Relaxed surfaces of Li6Ti2O7 (C2/c)

Miller indices refer to the conventional cell with roughly a = 9.9 Å, b = 5.7 Å, c = 9.6 Å, beta = 101.1°. A slab's termination, or an adsorbate's site, needn't be the most stable one. Unless it was free, the lattice is the bulk crystal's, which may come from another functional.

A (201) slab (36 Li, 42 O and 12 Ti atoms), relaxed in r2SCAN:
90
Lattice="5.7228 0 0 -2.8614 11.6917 0 0 0 25.1284" pbc="T T F"
Li 0.749 2.167 7.188
O 2.3 9.771 7.305
O 2.187 0.682 7.425
O -0.817 3.513 7.413
Li 0.946 8.371 7.419
O 5.083 0.772 7.532
O 2.207 3.397 7.517
Li 3.396 4.899 7.466
O 2.083 6.666 7.527
Li 3.444 8.296 7.507
Li 0.75 10.979 7.496
Li 0.797 4.697 7.623
O -0.762 9.56 7.642
Ti 3.624 2.222 7.707
Ti -2.168 11.082 7.654
Ti 2.244 6.59 9.335
O 3.55 5.291 9.379
Li 2.159 9.511 9.357
O 3.661 2.186 9.537
Li 2.268 3.831 9.514
Li -0.797 3.934 9.477
O 0.673 8.045 9.522
O -2.116 10.96 9.48
Li 2.322 0.566 9.553
O 0.791 5.157 9.594
O 3.525 8.055 9.557
Ti -0.577 9.42 9.568
Li 4.861 0.472 9.672
Li -0.714 6.557 9.694
O 0.684 10.756 9.651
Li 3.589 5.134 11.347
O 2.206 0.948 11.441
O -0.651 3.632 11.514
O 2.078 6.492 11.492
Li -1.998 11.21 11.468
O 4.96 0.769 11.647
Ti 3.496 2.275 11.583
O 2.223 3.657 11.574
Ti 0.688 5.148 11.611
Li 3.661 7.769 11.614
Li 0.613 7.85 11.568
O -0.82 9.521 11.556
Li 0.553 11.115 11.567
Li 0.721 2.197 11.724
O -0.665 6.378 11.653
Li 2.14 0.719 13.405
Ti 5.088 0.641 13.545
O 3.624 2.147 13.481
Li 2.061 6.839 13.514
O 0.665 8.23 13.476
Ti -0.688 9.46 13.517
Li -0.553 3.492 13.561
O 0.82 5.087 13.573
Li -0.613 6.758 13.56
O 3.645 8.116 13.637
O -2.223 10.95 13.555
O 0.651 10.976 13.614
O 0.655 1.968 13.687
Li 1.998 3.398 13.66
Li 2.133 9.473 13.781
Li 0.714 8.051 15.435
Li 3.724 2.444 15.457
O -0.684 3.852 15.477
O -0.791 9.45 15.534
O 4.924 0.73 15.591
Li 0.54 2.35 15.575
O 2.116 3.648 15.649
Ti 0.577 5.188 15.561
O -0.673 6.563 15.606
O 2.198 6.553 15.572
Li -2.268 10.777 15.615
O 2.173 9.317 15.749
Li 0.797 10.673 15.651
Li 3.564 5.097 15.771
Ti 3.479 8.018 15.794
Ti 4.961 0.694 17.421
Ti 2.168 3.526 17.475
O 0.762 5.048 17.486
Li -0.797 9.911 17.505
O 3.501 2.144 17.596
Li -0.75 3.629 17.633
Li 2.279 6.312 17.621
O 3.639 7.941 17.602
O -2.207 11.211 17.612
O 0.675 2.234 17.703
Li -0.946 6.236 17.71
Li 2.327 9.708 17.662
O 0.817 11.095 17.715
O 3.423 4.837 17.824
Li 2.113 0.748 17.94

A (11-2) slab (36 Li, 42 O and 12 Ti atoms), relaxed in r2SCAN:
90
Lattice="5.7386 0 0 -1.5977 13.0551 0 0 0 25.1478" pbc="T T F"
O 1.274 10.927 7.262
Li -0.22 9.885 7.434
Li 2.735 9.827 7.491
O 4.142 8.585 7.644
Li 2.824 4.153 7.904
Li -0.269 6.873 7.86
O 1.281 5.498 8.003
Li 2.904 6.686 8.026
O 4.307 5.385 8.08
O 4.311 2.708 8.403
O 1.449 2.76 8.429
Ti -0.014 4.263 8.459
Li 0.011 1.298 8.763
O 1.59 0.009 8.909
Ti 2.878 1.539 8.864
Ti 1.29 11.567 8.91
O 2.576 13.05 8.931
Li 4.151 11.794 9.135
O -0.201 10.322 9.433
O 2.745 10.3 9.415
Ti 4.246 8.793 9.509
O -0.115 7.559 9.681
O 2.865 7.442 9.88
Li 1.355 8.832 9.858
Li 4.362 6.084 10.05
Li 1.285 6.225 9.951
O -0.002 4.482 10.267
O 2.883 1.844 10.621
Li 1.298 2.975 10.595
Li 4.465 2.96 10.608
Li 4.174 0.392 10.946
Li 1.591 0.38 10.974
O 0.011 1.538 10.956
O 1.269 11.973 11.316
Li 2.627 10.405 11.443
Li -0.069 7.664 11.629
O 4.167 9.01 11.59
Li 0.032 10.286 11.564
O 1.404 8.904 11.791
O 1.466 6.162 12.014
O 4.311 6.181 12.047
Ti 2.784 7.702 11.987
Ti -0.006 4.953 12.404
Li 2.891 2.09 12.582
O 1.322 3.406 12.574
O 4.447 3.422 12.574
Li 2.879 4.737 12.566
Ti 0.037 1.875 12.744
O 1.459 0.646 13.1
O 4.304 0.666 13.133
Ti 1.388 12.181 13.161
O 2.768 10.979 13.357
Li 4.242 12.219 13.518
Li 4.14 9.597 13.584
O 0.006 10.873 13.558
Li 1.545 9.478 13.705
O 2.903 7.909 13.832
O 0.02 5.29 14.192
Li 1.596 6.436 14.202
Li 4.179 6.448 14.174
Li 1.305 3.867 14.54
O 2.887 4.984 14.526
Li 4.472 3.853 14.553
O 0.034 2.345 14.881
Li 1.408 0.744 15.098
Li 4.485 0.603 15.197
Li 2.817 11.05 15.29
O 1.307 12.44 15.268
O -1.451 12.323 15.467
Ti -0.074 11.09 15.638
O 1.427 9.582 15.733
O 4.374 9.56 15.715
Li 0.021 8.088 16.013
O 1.597 6.832 16.217
O 4.18 6.819 16.239
Ti 2.882 8.316 16.238
Ti 2.892 5.289 16.283
Li 0.021 5.529 16.384
Ti 0.045 2.564 16.688
O 1.459 4.12 16.745
O 4.321 4.067 16.718
Li 2.866 0.142 17.122
O 4.489 1.33 17.145
O 1.463 1.442 17.068
Li 2.946 2.675 17.244
Li -1.298 13.009 17.288
O 0.03 11.298 17.504
Li 4.392 9.998 17.714
Li 1.438 10.056 17.657
O 2.898 8.956 17.886

A (22-3) slab (60 Li, 70 O and 20 Ti atoms), relaxed in r2SCAN:
150
Lattice="5.7386 0 0 -0.3419 22.9801 0 0 0 23.3861" pbc="T T F"
Li 2.798 4.254 7.177
Li 5.332 10.463 7.275
O 4.133 11.817 7.317
Li -0.298 21.647 7.304
O 4.326 2.728 7.445
Li 2.947 10.412 7.373
O 1.459 2.773 7.502
O 4.287 5.433 7.531
O 1.263 5.542 7.462
Li 5.438 6.987 7.533
Li -0.063 12.838 7.488
Li 2.594 12.843 7.485
O 1.103 17.518 7.463
O 1.294 22.957 7.547
Li 0.027 1.272 7.641
Li 2.887 6.779 7.648
O 4.1 8.649 7.571
Li -0.046 15.966 7.625
Li 2.433 16.04 7.56
O 1.132 20.247 7.604
O 4.015 20.215 7.608
O 3.842 22.944 7.571
Ti 2.889 1.514 7.738
Ti -0.038 4.271 7.732
O 1.262 11.318 7.698
O 1.253 14.462 7.677
O 4.179 17.385 7.678
Li 2.651 18.665 7.683
Ti -0.215 18.709 7.784
Ti 2.579 21.472 7.862
Li 4.16 11.711 9.193
O 5.574 7.335 9.432
Ti 4.27 8.712 9.362
O 2.899 1.549 9.527
Li 1.212 5.97 9.47
Ti 1.329 11.381 9.486
Li 1.253 17.212 9.484
O -0.019 4.219 9.563
Li 4.356 5.837 9.556
O 2.812 7.147 9.641
O -0.048 12.893 9.631
O 2.558 12.868 9.63
Ti 1.172 14.366 9.574
O -0.204 15.791 9.61
O 2.743 15.759 9.575
O -0.225 18.676 9.609
Li 1.58 0.089 9.716
Li 4.232 0.101 9.7
Li 1.308 2.686 9.658
Li 4.473 2.66 9.683
Li 1.296 8.59 9.742
O 2.712 10.032 9.653
O 5.551 10.061 9.691
O 2.567 21.546 9.687
O 0.032 1.217 9.82
Ti 3.989 17.102 9.782
O 2.705 18.467 9.762
Li 3.932 19.928 9.757
Li 4.104 14.165 9.947
Li 1.371 19.806 9.871
Li 5.629 7.162 11.359
Li 2.905 1.504 11.505
Ti 2.776 7.137 11.528
O 1.285 14.482 11.497
Ti 0.049 1.269 11.646
O 1.445 5.588 11.566
O 4.278 5.616 11.596
O 4.132 8.437 11.59
Li 2.612 9.894 11.644
Li 2.579 13.064 11.618
O 4.175 17.187 11.646
O 1.324 2.808 11.692
O 4.446 2.808 11.694
Ti -0.018 4.346 11.74
O 1.392 8.314 11.727
Li 0.01 9.763 11.687
O 1.253 11.409 11.74
Li -0.025 13.023 11.682
Li 5.453 15.573 11.704
Li 2.816 18.702 11.742
Li 5.418 18.833 11.699
O 4.036 20.282 11.659
O 1.492 0 11.79
O 4.325 0.028 11.82
Li 2.85 15.532 11.768
O 1.296 20.159 11.796
Li 2.865 4.112 11.881
O 4.143 14.114 11.889
Ti 2.652 21.459 11.858
Li -0.201 21.434 12.027
Li 1.324 14.431 13.439
Li 4.057 8.79 13.515
O -0.001 4.399 13.566
Li 1.496 8.668 13.629
O 2.723 10.129 13.624
Ti 1.439 11.494 13.604
Li 4.132 20.006 13.644
Li 4.462 2.93 13.728
Li 1.297 2.956 13.703
Li 1.538 5.515 13.686
Li 4.19 5.527 13.67
O 2.861 7.05 13.699
O -0.123 18.535 13.696
O 2.716 18.564 13.733
O 2.616 21.449 13.745
O 0.05 1.397 13.823
O -0.085 9.92 13.777
O -0.106 12.804 13.776
O 2.685 12.837 13.811
Ti 4.256 14.23 13.813
O 2.87 15.728 13.756
O 5.476 15.703 13.755
Li 1.072 22.759 13.83
O 2.871 4.067 13.859
Li 4.175 11.384 13.902
Ti 4.099 17.215 13.9
Li 4.216 22.626 13.916
Ti 1.158 19.884 14.024
O -0.146 21.261 13.954
Li 1.269 16.885 14.193
Ti 2.85 7.124 15.524
Ti 2.881 4.102 15.648
Ti -0.096 9.887 15.602
Ti 0.07 1.345 15.654
Li 0.005 4.343 15.745
Li 2.777 9.931 15.703
O 1.249 11.211 15.708
O 4.175 14.134 15.709
O 4.166 17.278 15.688
Li 2.541 21.817 15.738
O 4.134 5.639 15.839
O 1.586 5.652 15.815
O 4.296 8.349 15.782
O 1.413 8.381 15.778
Li 2.995 12.556 15.826
Li 5.475 12.63 15.761
O 1.328 19.947 15.815
O 4.507 0.074 15.925
O 1.483 0.183 15.855
O 4.311 2.843 15.884
O 1.444 2.888 15.941
O 4.325 11.077 15.923
Li 2.834 15.753 15.901
Li 5.491 15.758 15.898
Li -0.01 21.609 15.853
Li 2.481 18.184 16.013
Li -0.013 6.949 16.082
O 1.295 16.779 16.069
Li 0.096 18.133 16.111
Li 2.972 1.362 16.209

A (100) slab (36 Li, 42 O and 12 Ti atoms), relaxed in r2SCAN:
90
Lattice="5.7228 0 0 0 9.6568 0 0 0 29.3375" pbc="T T F"
O 2.108 7.614 7.453
Li 0.935 9.034 7.944
Li 3.46 8.877 7.976
Li 5.036 4.28 8.128
Li 2.221 4.052 8.156
O 2.308 0.672 8.424
O 3.55 5.311 8.411
O 4.971 0.262 8.695
O 0.841 5.157 8.664
Ti 2.262 6.587 8.839
Li 0.758 1.564 9.246
Ti 3.593 1.592 9.344
Li 5.021 6.375 9.264
O 5.03 2.916 9.512
O 2.247 2.96 9.769
O 3.565 7.749 9.813
O 0.696 7.752 9.812
Li 3.627 4.364 10.165
Li 2.159 9.119 10.243
Ti 5.148 8.944 10.394
Ti 0.808 4.304 10.468
O 0.687 0.513 11.006
O 3.611 0.765 10.96
O 5.085 5.323 10.991
O 2.112 5.503 10.972
Li 3.682 6.608 11.522
Li 0.622 6.72 11.545
Li 1.996 1.796 11.632
Li 5.217 1.919 11.578
O 0.812 3.347 12.2
O 4.9 8.237 12.239
Li 0.572 0.036 12.902
Li 3.697 0.151 12.882
Li 5.137 4.872 12.886
Li 2.069 4.987 12.9
O 5.055 1.443 13.431
O 0.673 6.273 13.427
O 2.09 1.212 13.557
O 3.644 6.056 13.554
Ti 0.637 2.59 14.038
Ti 5.076 7.404 14.004
Li 3.58 2.463 14.213
Li 2.141 7.291 14.22
O 2.226 3.876 14.632
O 5.091 3.861 14.681
O 0.635 8.686 14.706
O 3.493 8.7 14.657
Li 5.004 0.441 15.124
Li 0.721 5.27 15.118
Ti 2.225 0.315 15.299
Ti 3.508 5.157 15.334
O 0.771 1.692 15.78
O 4.94 6.505 15.783
O 3.529 1.461 15.906
O 2.188 6.288 15.911
Li 2.29 2.868 16.436
Li 0.792 7.574 16.438
Li 4.887 2.753 16.455
Li 3.447 7.689 16.452
O 3.684 4.324 17.099
O 2.05 9.214 17.138
Li 0.866 1.108 17.706
Li 3.367 0.985 17.76
Li 2.239 5.841 17.793
Li 4.902 5.953 17.815
O 2.175 2.391 18.331
O 3.5 7.238 18.347
O 4.974 2.139 18.378
O 0.75 7.058 18.365
Ti 3.436 3.618 18.944
Ti 2.053 8.257 18.869
Li 0.703 3.442 19.094
Li 4.957 8.198 19.172
O 2.165 4.809 19.526
O 5.019 4.812 19.525
O 0.615 9.601 19.569
O 3.554 9.645 19.826
Ti 4.991 1.313 19.993
Li 2.104 1.341 20.091
Li 3.564 6.186 20.073
Ti 0.6 5.974 20.499
O 3.614 2.642 20.643
O 2.021 7.404 20.673
O 0.553 2.232 20.914
O 5.034 7.25 20.927
Li 3.549 8.281 21.21
Li 0.64 8.509 21.182
Li 1.926 3.527 21.394
Li 5.124 3.684 21.362
O 0.753 4.947 21.885
